Relaxed structures from a DFT study of an adlayer of OH on Rh(211)

They can include metastable forms and reference structures, such as a clean host or a free molecule. Learned potentials proposed many of the starting structures, and made any amorphous part.

A slab (H17O17Rh72), relaxed in rev-vdW-DF2 with the first 36 atoms held:
106
Lattice="10.4379 0 0 -2.0876 10.227 0 0 0 25" pbc="T T F"
Rh 9.394 0.852 6
Rh 7.307 2.557 6
Rh 5.219 4.261 6
Rh 3.131 5.966 6
Rh 1.044 7.67 6
Rh -1.044 9.375 6
Rh 3.479 0 6.778
Rh 1.392 1.704 6.778
Rh -0.696 3.409 6.778
Rh 7.654 5.114 6.778
Rh 5.567 6.818 6.778
Rh 3.479 8.523 6.778
Rh 5.915 0.852 7.556
Rh 3.827 2.557 7.556
Rh 1.74 4.261 7.556
Rh -0.348 5.966 7.556
Rh 8.002 7.67 7.556
Rh 5.915 9.375 7.556
Rh 0 0 8.334
Rh 8.35 1.704 8.334
Rh 6.263 3.409 8.334
Rh 4.175 5.114 8.334
Rh 2.088 6.818 8.334
Rh 0 8.523 8.334
Rh 2.436 0.852 9.112
Rh 0.348 2.557 9.112
Rh 8.698 4.261 9.112
Rh 6.611 5.966 9.112
Rh 4.523 7.67 9.112
Rh 2.436 9.375 9.112
Rh 6.959 0 9.89
Rh 4.871 1.704 9.89
Rh 2.783 3.409 9.89
Rh 0.696 5.114 9.89
Rh -1.392 6.818 9.89
Rh 6.959 8.523 9.89
Rh 1.046 7.652 10.637
Rh -1.065 9.371 10.635
Rh 9.364 0.843 10.657
Rh 7.281 2.542 10.668
Rh 5.2 4.247 10.667
Rh 3.12 5.943 10.669
Rh 1.375 1.702 11.43
Rh 9.729 3.401 11.432
Rh 7.643 5.103 11.429
Rh 5.556 6.834 11.438
Rh 3.469 8.511 11.436
Rh 1.372 10.219 11.429
Rh 5.895 0.842 12.242
Rh 3.819 2.543 12.237
Rh 1.741 4.247 12.223
Rh -0.34 5.972 12.213
Rh 8.023 7.684 12.245
Rh 5.901 9.374 12.255
Rh -0.006 0.029 12.914
Rh -0.017 8.514 12.907
Rh 8.35 1.761 12.971
Rh 6.28 3.458 13.008
Rh 4.215 5.151 12.99
Rh 2.121 6.843 12.967
Rh 2.403 0.801 13.711
Rh 0.355 2.558 13.74
Rh 8.714 4.3 13.719
Rh 6.635 5.981 13.678
Rh 2.378 9.354 13.721
Rh 4.558 7.708 13.766
Rh -1.216 6.884 14.515
Rh 4.77 1.587 14.599
Rh 2.725 3.329 14.582
Rh 0.664 5.034 14.585
Rh 4.727 10.129 14.609
O 7.906 9.992 14.84
O 1.948 6.501 14.937
O 8.063 1.446 14.966
O 5.998 3.187 15.033
O 4.087 4.821 15.018
Rh 7.065 8.22 15.073
H 9.409 0.505 15.179
H 5.343 3.901 15.312
H 7.645 2.232 15.404
H 1.633 7.397 15.365
H 3.701 5.632 15.459
O 2.081 0.284 15.646
H 1.116 0.108 15.747
O 0.047 2.212 15.728
O 8.4 3.951 15.749
O 6.559 6.333 15.713
O 1.869 8.834 15.652
O 4.213 7.318 15.802
H 0.998 9.344 15.811
H 9.618 2.624 15.952
H 7.486 4.224 15.963
H 5.611 6.413 16.004
O 5.651 0.568 16.143
O 3.572 2.276 16.086
O 1.615 4.076 16.083
O -0.481 5.82 16.067
H 3.336 7.669 16.064
O 8.783 8.079 16.134
H 2.903 1.513 16.216
H 0.97 3.26 16.217
H 9.269 5.035 16.166
O 5.77 9.266 16.196
H 2.925 10.032 16.287
H 5.116 8.525 16.409
H 8.738 7.426 16.866

A slab (H18O18Rh72), relaxed in rev-vdW-DF2 with the first 36 atoms held:
108
Lattice="10.4379 0 0 -2.0876 10.227 0 0 0 25" pbc="T T F"
Rh 9.394 0.852 6
Rh 7.307 2.557 6
Rh 5.219 4.261 6
Rh 3.131 5.966 6
Rh 1.044 7.67 6
Rh -1.044 9.375 6
Rh 3.479 0 6.778
Rh 1.392 1.704 6.778
Rh -0.696 3.409 6.778
Rh 7.654 5.114 6.778
Rh 5.567 6.818 6.778
Rh 3.479 8.523 6.778
Rh 5.915 0.852 7.556
Rh 3.827 2.557 7.556
Rh 1.74 4.261 7.556
Rh -0.348 5.966 7.556
Rh 8.002 7.67 7.556
Rh 5.915 9.375 7.556
Rh 0 0 8.334
Rh 8.35 1.704 8.334
Rh 6.263 3.409 8.334
Rh 4.175 5.114 8.334
Rh 2.088 6.818 8.334
Rh 0 8.523 8.334
Rh 2.436 0.852 9.112
Rh 0.348 2.557 9.112
Rh 8.698 4.261 9.112
Rh 6.611 5.966 9.112
Rh 4.523 7.67 9.112
Rh 2.436 9.375 9.112
Rh 6.959 0 9.89
Rh 4.871 1.704 9.89
Rh 2.783 3.409 9.89
Rh 0.696 5.114 9.89
Rh -1.392 6.818 9.89
Rh 6.959 8.523 9.89
Rh 9.381 0.833 10.667
Rh 7.291 2.538 10.663
Rh 5.205 4.245 10.667
Rh 3.116 5.947 10.666
Rh 1.03 7.649 10.664
Rh -1.057 9.356 10.666
Rh 1.382 1.694 11.439
Rh 9.73 3.401 11.44
Rh 7.645 5.106 11.438
Rh 5.553 6.81 11.442
Rh 3.468 8.516 11.44
Rh 1.386 10.217 11.431
Rh 5.902 0.854 12.236
Rh 3.818 2.553 12.228
Rh 1.734 4.256 12.232
Rh -0.354 5.96 12.228
Rh 7.995 7.667 12.223
Rh 5.907 9.372 12.223
Rh 0.025 0.037 12.964
Rh 8.376 1.745 12.965
Rh 6.29 3.45 12.959
Rh 4.2 5.15 12.972
Rh 2.117 6.86 12.969
Rh 0.032 8.554 12.956
Rh 2.451 0.867 13.735
Rh 0.349 2.563 13.748
Rh 6.617 5.985 13.743
Rh 8.708 4.275 13.761
Rh 4.534 7.686 13.757
Rh 2.454 9.394 13.752
Rh 4.796 1.666 14.588
Rh 2.709 3.327 14.571
Rh 0.637 5.049 14.577
Rh 8.982 6.758 14.584
Rh 6.897 8.469 14.589
Rh 4.826 10.167 14.58
O -0.155 8.223 14.924
O 8.189 9.94 14.931
O 8.137 1.47 14.952
O 6.118 3.148 14.955
O 3.931 4.862 14.972
O 1.918 6.549 14.966
H 7.595 2.228 15.314
H 3.404 5.631 15.329
H 10.008 0.559 15.415
H 5.86 4.041 15.371
H 1.462 7.34 15.377
H -0.471 9.093 15.363
O 2.182 0.318 15.656
O 0.075 2.114 15.758
O 8.494 3.912 15.807
O 6.301 5.542 15.761
O 4.294 7.324 15.788
O 2.196 9.018 15.767
H 9.648 2.525 16.006
H 5.442 5.979 15.99
H 3.418 7.707 16.035
H 1.368 9.517 16.011
O 5.812 0.733 16.08
H 1.583 0.948 16.109
O 3.668 2.398 16.146
O 1.603 4.089 16.095
H 7.633 4.294 16.084
O -0.439 5.845 16.081
O 7.873 7.511 16.1
O 5.813 9.255 16.094
H 1.001 3.283 16.272
H 9.386 5.03 16.262
H 7.265 6.719 16.284
H 5.19 8.447 16.265
H 3.113 10.154 16.262
H 4.186 3.114 16.577

A slab (H18O18Rh72), relaxed in rev-vdW-DF2 with the first 36 atoms held:
108
Lattice="10.4379 0 0 -2.0876 10.227 0 0 0 25" pbc="T T F"
Rh 9.394 0.852 6
Rh 7.307 2.557 6
Rh 5.219 4.261 6
Rh 3.131 5.966 6
Rh 1.044 7.67 6
Rh -1.044 9.375 6
Rh 3.479 0 6.778
Rh 1.392 1.704 6.778
Rh -0.696 3.409 6.778
Rh 7.654 5.114 6.778
Rh 5.567 6.818 6.778
Rh 3.479 8.523 6.778
Rh 5.915 0.852 7.556
Rh 3.827 2.557 7.556
Rh 1.74 4.261 7.556
Rh -0.348 5.966 7.556
Rh 8.002 7.67 7.556
Rh 5.915 9.375 7.556
Rh 0 0 8.334
Rh 8.35 1.704 8.334
Rh 6.263 3.409 8.334
Rh 4.175 5.114 8.334
Rh 2.088 6.818 8.334
Rh 0 8.523 8.334
Rh 2.436 0.852 9.112
Rh 0.348 2.557 9.112
Rh 8.698 4.261 9.112
Rh 6.611 5.966 9.112
Rh 4.523 7.67 9.112
Rh 2.436 9.375 9.112
Rh 6.959 0 9.89
Rh 4.871 1.704 9.89
Rh 2.783 3.409 9.89
Rh 0.696 5.114 9.89
Rh -1.392 6.818 9.89
Rh 6.959 8.523 9.89
Rh 9.381 0.831 10.648
Rh 7.293 2.535 10.648
Rh 5.206 4.24 10.648
Rh 3.12 5.944 10.646
Rh 1.03 7.65 10.647
Rh -1.057 9.353 10.649
Rh 1.405 1.685 11.411
Rh -0.682 3.389 11.409
Rh 7.668 5.094 11.41
Rh 5.581 6.798 11.412
Rh 3.495 8.504 11.411
Rh 1.406 10.209 11.412
Rh 5.913 0.854 12.223
Rh 3.824 2.559 12.224
Rh 1.737 4.264 12.224
Rh -0.35 5.969 12.226
Rh 8.001 7.672 12.228
Rh 5.913 9.376 12.223
Rh 8.332 1.712 12.95
Rh 6.244 3.417 12.948
Rh 2.076 6.827 12.94
Rh 10.421 0.011 12.951
Rh 4.157 5.123 12.95
Rh -0.014 8.535 12.952
Rh 2.45 0.863 13.66
Rh 0.365 2.564 13.658
Rh 8.713 4.265 13.651
Rh 6.625 5.966 13.657
Rh 4.543 7.679 13.662
Rh 2.453 9.384 13.659
O 7.868 1.278 14.919
O 5.784 2.985 14.918
O 3.695 4.69 14.922
O 1.604 6.41 14.915
O -0.481 8.115 14.945
O 7.87 9.803 14.922
H 9.47 0.377 15.24
H 7.378 2.079 15.234
H 5.306 3.789 15.239
H 3.223 5.497 15.243
H 1.117 7.236 15.153
H -0.988 8.918 15.228
Rh 4.364 1.564 15.281
Rh 2.27 3.272 15.29
Rh 0.181 4.982 15.279
Rh 8.538 6.678 15.279
Rh 6.455 8.372 15.29
Rh 4.365 10.078 15.285
O 2.784 0.348 15.743
O 0.687 2.055 15.739
O 9.035 3.754 15.691
O 6.962 5.458 15.725
O 4.873 7.156 15.744
O 2.781 8.86 15.749
H 9.387 2.843 15.82
H 3.14 7.948 15.849
H 1.057 9.664 15.839
H 1.039 1.143 15.851
H 7.343 4.561 15.873
H 5.233 6.246 15.859
O 5.722 1.061 16.744
O 3.629 2.765 16.747
O 1.544 4.503 16.737
O -0.611 6.114 16.777
O 7.831 7.88 16.754
O 5.72 9.575 16.752
H -0.034 6.892 16.932
H 5.268 0.437 17.349
H 3.171 2.137 17.346
H 1.056 3.926 17.362
H 7.425 7.232 17.367
H 5.268 8.945 17.352

A slab (H18O18Rh72), relaxed in rev-vdW-DF2 with the first 36 atoms held:
108
Lattice="10.4379 0 0 -2.0876 10.227 0 0 0 25" pbc="T T F"
Rh 9.394 0.852 6
Rh 7.307 2.557 6
Rh 5.219 4.261 6
Rh 3.131 5.966 6
Rh 1.044 7.67 6
Rh -1.044 9.375 6
Rh 3.479 0 6.778
Rh 1.392 1.704 6.778
Rh -0.696 3.409 6.778
Rh 7.654 5.114 6.778
Rh 5.567 6.818 6.778
Rh 3.479 8.523 6.778
Rh 5.915 0.852 7.556
Rh 3.827 2.557 7.556
Rh 1.74 4.261 7.556
Rh -0.348 5.966 7.556
Rh 8.002 7.67 7.556
Rh 5.915 9.375 7.556
Rh 0 0 8.334
Rh 8.35 1.704 8.334
Rh 6.263 3.409 8.334
Rh 4.175 5.114 8.334
Rh 2.088 6.818 8.334
Rh 0 8.523 8.334
Rh 2.436 0.852 9.112
Rh 0.348 2.557 9.112
Rh 8.698 4.261 9.112
Rh 6.611 5.966 9.112
Rh 4.523 7.67 9.112
Rh 2.436 9.375 9.112
Rh 6.959 0 9.89
Rh 4.871 1.704 9.89
Rh 2.783 3.409 9.89
Rh 0.696 5.114 9.89
Rh -1.392 6.818 9.89
Rh 6.959 8.523 9.89
Rh 9.381 0.834 10.659
Rh 7.298 2.538 10.665
Rh 5.211 4.236 10.653
Rh 3.125 5.942 10.654
Rh 1.028 7.65 10.654
Rh -1.056 9.35 10.659
Rh 1.401 1.688 11.408
Rh -0.685 3.396 11.422
Rh 7.658 5.105 11.43
Rh 5.565 6.797 11.431
Rh 3.464 8.501 11.413
Rh 1.412 10.204 11.415
Rh 3.829 2.555 12.228
Rh 1.749 4.271 12.226
Rh -0.366 5.979 12.223
Rh 7.998 7.676 12.222
Rh 5.872 9.399 12.191
Rh 5.893 0.846 12.275
Rh 4.19 5.098 12.939
Rh 2.051 6.802 12.92
Rh 0.031 0.057 12.977
Rh 8.379 1.764 13.002
Rh 6.276 3.417 12.954
Rh -0.026 8.525 12.972
Rh 2.445 0.843 13.636
Rh 0.406 2.619 13.678
Rh 8.721 4.302 13.681
Rh 6.637 5.978 13.719
Rh 4.513 7.628 13.694
Rh 2.46 9.334 13.715
Rh 6.837 8.509 14.417
Rh 4.792 10.115 14.583
O 1.588 6.363 14.808
O 5.881 2.973 14.921
O 3.917 4.638 14.887
O -0.463 8.204 14.952
O 8.129 10.048 15.018
O 8.123 1.487 15.061
Rh 4.423 1.563 15.153
H 5.312 3.767 15.177
H 9.62 0.551 15.322
Rh 2.41 3.362 15.258
Rh 0.185 5.046 15.267
H 1.39 7.235 15.265
H -0.872 9.04 15.288
H 7.452 2.158 15.357
H 3.872 5.568 15.371
Rh 8.517 6.889 15.384
O 4.106 6.984 15.611
O 2.796 0.439 15.67
O 0.794 2.207 15.737
O 2.235 8.695 15.653
O 9.013 3.892 15.767
O 6.903 5.696 15.796
H 2.959 7.997 15.827
H 1.052 9.736 15.842
H 1.131 1.286 15.852
H 9.301 2.958 15.871
H 7.269 4.795 15.956
O 5.73 8.947 16.1
O 5.799 0.553 16.229
H 4.881 7.249 16.151
H 3.202 9.935 16.406
O 3.774 2.729 16.676
O 1.621 4.574 16.672
O -0.477 6.241 16.711
H 6.375 9.411 16.677
O 8.035 7.968 16.996
H 3.313 2.089 17.261
H 1.195 3.947 17.294
H -0.93 5.676 17.373
H 7.34 7.42 17.414

A slab (H18O18Rh72), relaxed in rev-vdW-DF2 with the first 36 atoms held:
108
Lattice="10.4379 0 0 -2.0876 10.227 0 0 0 25" pbc="T T F"
Rh 9.394 0.852 6
Rh 7.307 2.557 6
Rh 5.219 4.261 6
Rh 3.131 5.966 6
Rh 1.044 7.67 6
Rh -1.044 9.375 6
Rh 3.479 0 6.778
Rh 1.392 1.704 6.778
Rh -0.696 3.409 6.778
Rh 7.654 5.114 6.778
Rh 5.567 6.818 6.778
Rh 3.479 8.523 6.778
Rh 5.915 0.852 7.556
Rh 3.827 2.557 7.556
Rh 1.74 4.261 7.556
Rh -0.348 5.966 7.556
Rh 8.002 7.67 7.556
Rh 5.915 9.375 7.556
Rh 0 0 8.334
Rh 8.35 1.704 8.334
Rh 6.263 3.409 8.334
Rh 4.175 5.114 8.334
Rh 2.088 6.818 8.334
Rh 0 8.523 8.334
Rh 2.436 0.852 9.112
Rh 0.348 2.557 9.112
Rh 8.698 4.261 9.112
Rh 6.611 5.966 9.112
Rh 4.523 7.67 9.112
Rh 2.436 9.375 9.112
Rh 6.959 0 9.89
Rh 4.871 1.704 9.89
Rh 2.783 3.409 9.89
Rh 0.696 5.114 9.89
Rh -1.392 6.818 9.89
Rh 6.959 8.523 9.89
Rh 9.384 0.829 10.659
Rh 7.293 2.539 10.659
Rh 5.208 4.242 10.664
Rh 3.123 5.94 10.651
Rh 1.036 7.647 10.653
Rh -1.06 9.354 10.657
Rh 1.417 1.679 11.42
Rh -0.685 3.393 11.409
Rh 7.665 5.101 11.421
Rh 5.574 6.808 11.428
Rh 3.479 8.499 11.423
Rh 1.38 10.198 11.422
Rh 5.868 0.875 12.183
Rh 1.741 4.259 12.227
Rh -0.341 5.973 12.224
Rh 7.988 7.682 12.226
Rh 5.916 9.383 12.219
Rh 3.801 2.551 12.272
Rh 2.094 6.806 12.934
Rh -0.032 8.505 12.932
Rh 10.416 0.001 12.973
Rh 8.382 1.766 12.977
Rh 6.287 3.471 12.998
Rh 4.183 5.127 12.955
Rh 0.357 2.546 13.639
Rh 2.472 0.8 13.727
Rh 8.751 4.319 13.68
Rh 6.634 6.009 13.683
Rh 4.559 7.684 13.7
Rh 2.447 9.329 13.715
Rh 6.848 0.013 14.405
Rh 4.796 1.61 14.576
O -0.479 8.048 14.836
O 3.775 4.688 14.924
O 1.751 6.335 14.882
O 7.904 9.885 14.949
O 8.14 1.524 15.012
O 6.031 3.21 15.044
Rh 2.326 3.268 15.157
H 3.22 5.476 15.198
H 9.604 0.482 15.337
H 5.356 3.873 15.348
Rh 0.278 5.026 15.278
Rh 8.534 6.729 15.283
H 1.574 7.221 15.333
H -0.727 8.913 15.272
H 7.52 2.21 15.369
Rh 6.416 8.616 15.391
O 2.276 0.163 15.696
O 0.713 2.127 15.672
O 9.107 3.881 15.745
O 2.237 8.692 15.696
O 6.903 5.603 15.761
O 4.762 7.438 15.783
H 1.051 1.202 15.858
H 9.424 2.954 15.857
H 7.175 4.664 15.871
H 0.848 9.688 15.93
H 5.111 6.54 15.991
H 3.049 8.19 15.961
O 5.816 0.546 16.101
O 3.715 2.273 16.219
H 3.08 10.023 16.251
H 3.203 1.428 16.404
O 1.678 4.425 16.683
O -0.485 6.247 16.698
O 7.855 7.933 16.7
O 6.114 9.695 17.027
H 5.248 10.152 16.957
H 1.241 3.788 17.287
H -0.917 5.633 17.33
H 7.377 7.403 17.372

A slab (H19O19Rh72), relaxed in rev-vdW-DF2 with the first 36 atoms held:
110
Lattice="10.4379 0 0 -2.0876 10.227 0 0 0 25" pbc="T T F"
Rh 9.394 0.852 6
Rh 7.307 2.557 6
Rh 5.219 4.261 6
Rh 3.131 5.966 6
Rh 1.044 7.67 6
Rh -1.044 9.375 6
Rh 3.479 0 6.778
Rh 1.392 1.704 6.778
Rh -0.696 3.409 6.778
Rh 7.654 5.114 6.778
Rh 5.567 6.818 6.778
Rh 3.479 8.523 6.778
Rh 5.915 0.852 7.556
Rh 3.827 2.557 7.556
Rh 1.74 4.261 7.556
Rh -0.348 5.966 7.556
Rh 8.002 7.67 7.556
Rh 5.915 9.375 7.556
Rh 0 0 8.334
Rh 8.35 1.704 8.334
Rh 6.263 3.409 8.334
Rh 4.175 5.114 8.334
Rh 2.088 6.818 8.334
Rh 0 8.523 8.334
Rh 2.436 0.852 9.112
Rh 0.348 2.557 9.112
Rh 8.698 4.261 9.112
Rh 6.611 5.966 9.112
Rh 4.523 7.67 9.112
Rh 2.436 9.375 9.112
Rh 6.959 0 9.89
Rh 4.871 1.704 9.89
Rh 2.783 3.409 9.89
Rh 0.696 5.114 9.89
Rh -1.392 6.818 9.89
Rh 6.959 8.523 9.89
Rh 3.139 5.939 10.648
Rh 1.037 7.653 10.648
Rh 9.38 0.824 10.668
Rh 7.294 2.537 10.675
Rh 5.219 4.229 10.669
Rh -1.057 9.351 10.656
Rh 1.407 1.68 11.427
Rh -0.667 3.389 11.419
Rh 7.662 5.09 11.429
Rh 5.574 6.784 11.438
Rh 3.487 8.491 11.429
Rh 1.403 10.189 11.428
Rh 5.927 0.825 12.233
Rh 3.805 2.525 12.205
Rh 1.755 4.264 12.159
Rh -0.346 5.967 12.211
Rh 7.99 7.667 12.223
Rh 5.91 9.371 12.276
Rh 2.076 6.789 12.918
Rh -0.031 8.49 12.93
Rh 10.418 0.003 12.951
Rh 8.423 1.763 12.969
Rh 6.285 3.457 13.034
Rh 4.15 5.07 12.985
Rh 2.47 0.798 13.686
Rh 0.521 2.7 13.701
Rh 8.783 4.31 13.69
Rh 6.653 5.984 13.697
Rh 4.502 7.629 13.671
Rh 2.429 9.324 13.743
Rh 4.745 1.71 14.5
Rh 6.751 0.013 14.619
O 1.682 6.29 14.843
O -0.417 8.03 14.826
O 3.595 4.646 14.892
O 7.864 9.835 14.884
O 8.102 1.544 14.972
O 6.111 3.097 14.973
H 2.915 5.369 15.076
H 9.493 0.414 15.232
H 7.392 2.26 15.188
Rh 6.482 8.417 15.222
Rh 0.237 4.98 15.337
Rh 8.601 6.726 15.298
H 1.622 7.204 15.299
H -0.409 8.956 15.323
O 2.021 0.096 15.579
O 1.091 2.365 15.602
H 1.247 1.346 15.694
O 6.987 5.559 15.743
O 4.83 7.264 15.708
O 2.214 8.623 15.704
H 9.302 2.889 15.835
O 9.067 3.84 15.759
H 7.292 4.629 15.853
H 5.053 6.317 15.864
H 3.067 8.181 15.92
Rh 2.977 3.067 16.049
O 5.386 0.775 16.166
H 2.65 0.359 16.304
H 5.394 3.586 16.282
H 2.724 10.191 16.28
O 5.573 9.685 16.463
O 7.8 7.941 16.709
O 1.712 4.536 16.835
O -0.488 6.232 16.769
H 0.112 7.008 16.832
O 4.718 3.646 17.044
H 4.947 9.131 16.975
H 7.367 7.301 17.316
O 2.919 1.691 17.496
H 4.853 2.838 17.588
H 1.194 4.14 17.563
H 2.068 1.728 17.972

A slab (H19O19Rh72), relaxed in rev-vdW-DF2 with the first 36 atoms held:
110
Lattice="10.4379 0 0 -2.0876 10.227 0 0 0 25" pbc="T T F"
Rh 9.394 0.852 6
Rh 7.307 2.557 6
Rh 5.219 4.261 6
Rh 3.131 5.966 6
Rh 1.044 7.67 6
Rh -1.044 9.375 6
Rh 3.479 0 6.778
Rh 1.392 1.704 6.778
Rh -0.696 3.409 6.778
Rh 7.654 5.114 6.778
Rh 5.567 6.818 6.778
Rh 3.479 8.523 6.778
Rh 5.915 0.852 7.556
Rh 3.827 2.557 7.556
Rh 1.74 4.261 7.556
Rh -0.348 5.966 7.556
Rh 8.002 7.67 7.556
Rh 5.915 9.375 7.556
Rh 0 0 8.334
Rh 8.35 1.704 8.334
Rh 6.263 3.409 8.334
Rh 4.175 5.114 8.334
Rh 2.088 6.818 8.334
Rh 0 8.523 8.334
Rh 2.436 0.852 9.112
Rh 0.348 2.557 9.112
Rh 8.698 4.261 9.112
Rh 6.611 5.966 9.112
Rh 4.523 7.67 9.112
Rh 2.436 9.375 9.112
Rh 6.959 0 9.89
Rh 4.871 1.704 9.89
Rh 2.783 3.409 9.89
Rh 0.696 5.114 9.89
Rh -1.392 6.818 9.89
Rh 6.959 8.523 9.89
Rh 9.378 0.826 10.649
Rh -1.049 9.353 10.644
Rh 7.289 2.53 10.654
Rh 5.214 4.24 10.655
Rh 3.12 5.937 10.668
Rh 1.039 7.648 10.653
Rh 1.424 1.68 11.414
Rh -0.682 3.4 11.405
Rh 7.679 5.107 11.405
Rh 5.561 6.814 11.398
Rh 3.48 8.489 11.443
Rh 1.392 10.197 11.447
Rh 3.839 2.536 12.233
Rh -0.344 5.954 12.199
Rh 7.989 7.689 12.176
Rh 5.886 0.842 12.255
Rh 1.751 4.251 12.259
Rh 5.9 9.38 12.27
Rh 8.374 1.759 12.937
Rh 6.297 3.458 12.934
Rh -0.053 8.489 12.931
Rh 8.35 10.22 12.936
Rh 4.171 5.069 12.993
Rh 2.063 6.787 12.981
Rh 0.331 2.531 13.609
Rh 6.671 6.05 13.615
Rh 2.528 0.876 13.746
Rh 8.775 4.367 13.731
Rh 4.49 7.603 13.686
Rh 2.431 9.344 13.705
Rh 6.732 0.018 14.558
O -0.585 7.946 14.841
O 8.156 1.455 14.942
O 6.402 3.297 14.94
O 1.585 6.429 14.942
O 7.856 9.794 14.871
O 3.741 4.401 15.003
H 1.001 7.214 15.138
H 9.446 0.373 15.178
H 7.582 2.222 15.249
Rh 6.472 8.369 15.216
Rh 2.086 3.156 15.305
H -0.805 8.818 15.273
H 6.602 4.197 15.405
Rh 0.217 5.003 15.406
Rh 8.443 6.605 15.43
O 2.203 0.117 15.638
H 3.598 5.131 15.65
O 0.484 2.014 15.658
Rh 4.711 2.657 15.689
O 4.909 7.134 15.708
O 2.229 8.96 15.726
H 0.834 1.087 15.795
O 9.089 3.807 15.807
H 0.81 9.642 15.827
H 9.458 2.892 15.883
H 5.385 6.289 15.956
H 2.588 8.079 15.953
O 5.603 0.97 16.089
H 4.962 0.214 16.226
O 6.914 5.466 16.206
O 5.437 9.593 16.398
H 2.79 1.225 16.516
O 3.099 2.169 16.773
O 1.696 4.538 16.783
O 7.742 7.972 16.764
H 4.769 8.991 16.796
H 7.136 4.869 16.95
O -0.577 6.171 16.864
O 5.319 3.557 17.33
H 7.236 7.433 17.411
H 1.361 4.012 17.537
H -0.98 5.519 17.476
H 4.833 3.09 18.036

A slab (H19O19Rh72), relaxed in rev-vdW-DF2 with the first 36 atoms held:
110
Lattice="10.4379 0 0 -2.0876 10.227 0 0 0 25" pbc="T T F"
Rh 9.394 0.852 6
Rh 7.307 2.557 6
Rh 5.219 4.261 6
Rh 3.131 5.966 6
Rh 1.044 7.67 6
Rh -1.044 9.375 6
Rh 3.479 0 6.778
Rh 1.392 1.704 6.778
Rh -0.696 3.409 6.778
Rh 7.654 5.114 6.778
Rh 5.567 6.818 6.778
Rh 3.479 8.523 6.778
Rh 5.915 0.852 7.556
Rh 3.827 2.557 7.556
Rh 1.74 4.261 7.556
Rh -0.348 5.966 7.556
Rh 8.002 7.67 7.556
Rh 5.915 9.375 7.556
Rh 0 0 8.334
Rh 8.35 1.704 8.334
Rh 6.263 3.409 8.334
Rh 4.175 5.114 8.334
Rh 2.088 6.818 8.334
Rh 0 8.523 8.334
Rh 2.436 0.852 9.112
Rh 0.348 2.557 9.112
Rh 8.698 4.261 9.112
Rh 6.611 5.966 9.112
Rh 4.523 7.67 9.112
Rh 2.436 9.375 9.112
Rh 6.959 0 9.89
Rh 4.871 1.704 9.89
Rh 2.783 3.409 9.89
Rh 0.696 5.114 9.89
Rh -1.392 6.818 9.89
Rh 6.959 8.523 9.89
Rh 5.217 4.249 10.64
Rh 3.118 5.947 10.642
Rh 9.378 0.83 10.662
Rh 7.299 2.535 10.663
Rh 1.033 7.646 10.652
Rh -1.054 9.355 10.65
Rh 1.412 1.68 11.42
Rh -0.687 3.389 11.422
Rh 7.668 5.093 11.424
Rh 5.571 6.805 11.429
Rh 3.484 8.508 11.429
Rh 1.386 10.208 11.425
Rh 5.878 0.855 12.207
Rh 3.82 2.541 12.208
Rh 1.731 4.258 12.228
Rh -0.347 5.965 12.233
Rh 7.986 7.666 12.217
Rh 5.928 9.379 12.233
Rh 6.241 3.433 12.946
Rh 4.155 5.113 12.907
Rh 2.096 6.81 12.931
Rh -0.035 8.513 12.927
Rh 8.36 1.755 13.01
Rh 8.349 10.217 12.964
Rh 0.378 2.533 13.645
Rh 2.548 0.88 13.728
Rh 8.752 4.281 13.69
Rh 6.616 5.999 13.68
Rh 4.532 7.672 13.7
Rh 2.418 9.358 13.699
Rh 4.755 10.185 14.486
O -0.554 8.06 14.81
O 5.766 3.287 14.89
O 3.724 4.635 14.852
O 1.815 6.336 14.865
O 7.953 9.773 14.942
O 8.286 1.368 15.02
H 5.008 3.932 15.086
Rh 2.326 3.202 15.2
H 3.262 5.448 15.209
Rh 8.574 6.616 15.223
H -0.999 8.885 15.155
H 9.603 0.381 15.283
Rh 0.346 5.029 15.255
H 1.721 7.278 15.337
Rh 6.432 8.521 15.384
O 1.889 8.658 15.556
O 2.291 0.258 15.652
Rh 5.41 1.551 15.726
H 7.834 1.949 15.721
O 0.691 2.095 15.679
O 9.205 3.853 15.73
H 7.075 4.47 15.746
O 6.969 5.447 15.662
O 4.798 7.335 15.747
H 1.047 1.158 15.825
H 0.755 9.636 15.769
H 9.594 2.953 15.862
H 4.162 7.917 16.216
H 2.608 9.005 16.16
H 3.131 1.37 16.447
O 3.805 9.92 16.443
O 3.637 2.255 16.482
O 1.72 4.466 16.692
O -0.416 6.27 16.658
O 7.651 7.585 16.745
O 6.791 2.262 16.939
H 7.076 6.832 17.031
O 6.2 9.715 17.041
H 4.675 9.892 16.985
H 1.283 3.872 17.337
H -0.837 5.67 17.311
H 6.991 1.591 17.621
H 6.689 9.221 17.727
